Relaxed surfaces of LaNi2In2 (C2/m)

Miller indices refer to the conventional cell with roughly a = 10.2 Å, b = 4.1 Å, c = 4.9 Å, beta = 103.0°. A slab's termination, or an adsorbate's site, needn't be the most stable one. Unless it was free, the lattice is the bulk crystal's, which may come from another functional.

A (310) slab (12 In, 6 La and 12 Ni atoms), relaxed in PBEsol:
30
Lattice="5.0152 0 0 -1.16 7.8872 0 0 0 29.2882" pbc="T T F"
In 1.458 6.891 8.141
Ni 3.824 1.411 8.225
In 1.326 1.778 8.321
La 3.929 4.3 8.478
Ni -1.034 7.315 8.764
Ni 2.659 5.929 10.31
In 1.411 3.614 10.753
La 3.89 1.061 10.859
In 0.153 6.415 10.94
Ni 3.928 4.078 11.36
Ni 2.632 2.608 12.872
In 1.403 0.29 13.289
La 2.699 5.625 13.373
In 0.133 3.07 13.485
Ni 3.912 0.769 13.907
Ni 1.479 7.137 15.381
In 0.242 4.837 15.804
La 2.692 2.281 15.915
In -1.028 7.616 16
Ni 2.759 5.299 16.416
Ni 1.462 3.828 17.929
In 0.222 1.491 18.348
La 1.5 6.845 18.429
In 3.979 4.292 18.535
Ni 2.732 1.977 18.978
Ni 1.409 0.591 20.524
La 1.462 3.606 20.81
In 4.065 6.128 20.967
In 3.932 1.015 21.147
Ni 1.567 6.495 21.063

A (100) slab (6 In, 3 La and 6 Ni atoms), relaxed in PBEsol with the first 5 atoms held:
15
Lattice="4.2142 0 0 0 5.0152 0 0 0 28.3321" pbc="T T F"
La 2.107 3.855 12.537
In 0 1.414 13.995
Ni 0 3.924 14.762
Ni 2.107 2.626 15.028
In 2.107 0.121 15.795
La 0 0.103 8.091
In 2.107 2.602 9.089
Ni 2.107 0.108 9.943
Ni 0 3.793 10.295
In 0 1.317 11.1
La 0 2.678 17.289
In 2.107 0.231 18.762
Ni 2.107 2.726 19.489
Ni 0 1.428 19.7
In 0 3.901 20.531

A (40-1) slab (12 In, 6 La and 12 Ni atoms), relaxed in PBEsol:
30
Lattice="4.2142 0 0 2.1071 10.0466 0 0 0 28.2577" pbc="T T F"
Ni 2.108 5.513 8.018
In 4.215 7.011 8.077
In 2.107 2.868 8.173
La 2.109 9.911 8.416
Ni 4.215 4.437 8.601
Ni 2.108 1.021 10.034
In 4.215 2.628 10.492
La 2.108 5.515 10.57
In 4.214 8.505 10.692
Ni 4.214 0.063 11.017
Ni 4.215 6.701 12.565
La 2.107 1.21 12.932
In 2.108 8.266 12.885
In 4.214 4.109 13.024
Ni 2.107 5.691 13.336
Ni 4.214 2.308 14.922
In 2.107 3.89 15.234
La 4.214 6.79 15.326
In 2.107 9.78 15.372
Ni 2.107 1.298 15.693
Ni 2.107 7.937 17.241
In 4.214 9.54 17.566
La 4.214 2.484 17.688
In 2.106 5.372 17.766
Ni 4.214 6.979 18.223
Ni 2.107 3.562 19.656
La 2.105 8.135 19.842
In 4.214 5.132 20.085
In 2.106 0.988 20.181
Ni 4.214 2.486 20.24
